Relaxed structures: GaN/In0.375Al0.625N on GaN(0001)

Each layer is strained to the substrate's lattice, and an alloy is one quasirandom cell.

A superlattice of the two layers (Al16Ga24In8N48), relaxed in r2SCAN:
96
Lattice="6.364 0 0 -3.182 5.5114 0 0 0 31.616" pbc="T T T"
N -0.028 1.8 0.533
N 3.164 1.83 0.498
N -1.637 4.579 0.546
N 1.571 4.577 0.78
Ga 1.573 0.907 1.206
Ga -0.054 3.638 1.239
Ga 4.744 0.931 1.264
Ga 3.179 3.639 1.276
N 1.576 0.908 3.178
N 4.751 0.921 3.215
N -0.033 3.652 3.201
N 3.175 3.651 3.222
Ga 1.568 4.578 3.828
Ga -0.014 1.823 3.855
Ga 3.16 1.821 3.868
Ga -1.607 4.584 3.855
N -0.007 1.827 5.811
N 3.169 1.826 5.82
N -1.6 4.588 5.811
N 1.579 4.584 5.796
Ga 1.58 0.909 6.467
Ga 4.766 0.906 6.455
Ga -0.008 3.667 6.454
Ga 3.17 3.67 6.454
N 1.589 0.915 8.422
N 4.775 0.914 8.414
N 0.001 3.672 8.413
N 3.181 3.674 8.413
Ga -0.001 1.837 9.067
Ga 3.185 1.836 9.056
Ga -1.589 4.588 9.067
Ga 1.591 4.589 9.067
N 0.008 1.844 11.026
N 3.194 1.841 11.009
N -1.578 4.593 11.027
N 1.599 4.595 11.026
Ga 1.607 0.925 11.658
Ga 4.779 0.924 11.667
Ga 0.013 3.679 11.691
Ga 3.192 3.673 11.668
N 1.62 0.933 13.606
N 4.782 0.931 13.622
N 3.199 3.671 13.623
N 0.022 3.684 13.666
Ga 0.024 1.82 14.266
Ga 3.196 1.841 14.304
Ga -1.591 4.619 14.265
Ga 1.633 4.615 14.285
N 0.032 1.696 16.205
N -1.693 4.687 16.204
N 1.745 4.68 16.242
N 3.197 1.842 16.296
Al 1.595 0.919 16.893
Al 4.814 0.941 16.867
In 0.013 3.678 16.877
Al 3.225 3.694 16.86
N 1.597 0.923 18.846
N 4.818 1.066 18.767
N 3.334 3.634 18.752
N -0.09 3.62 18.973
Al 3.219 1.86 19.383
Al 0.009 1.856 19.51
Al -1.574 4.59 19.496
In 1.645 4.613 19.561
N 3.199 1.866 21.242
N 0.002 1.988 21.436
N -1.477 4.525 21.401
N 1.498 4.526 21.666
In 1.625 0.929 22.216
Al -0.022 3.69 22.205
In 4.753 0.969 22.299
In 3.232 3.643 22.342
N -0.027 3.821 24.201
N 1.727 0.858 24.369
N 4.626 0.868 24.433
N 3.176 3.657 24.509
In 0.008 1.86 25.022
Al -1.588 4.609 24.989
Al 1.562 4.6 24.985
Al 3.166 1.823 25.085
N -1.708 4.672 26.886
N 1.689 4.657 26.91
N 3.16 1.822 27.003
N 0.003 1.687 27.126
Al 4.756 0.912 27.623
Al 3.189 3.678 27.557
Al 1.589 0.891 27.661
In -0.024 3.695 27.684
N 4.754 1.034 29.519
N 3.305 3.597 29.474
N 1.589 0.89 29.603
N -0.132 3.594 29.776
Al -0.026 1.798 30.233
Al 3.183 1.834 30.18
Al -1.624 4.575 30.256
In 1.627 4.589 30.294
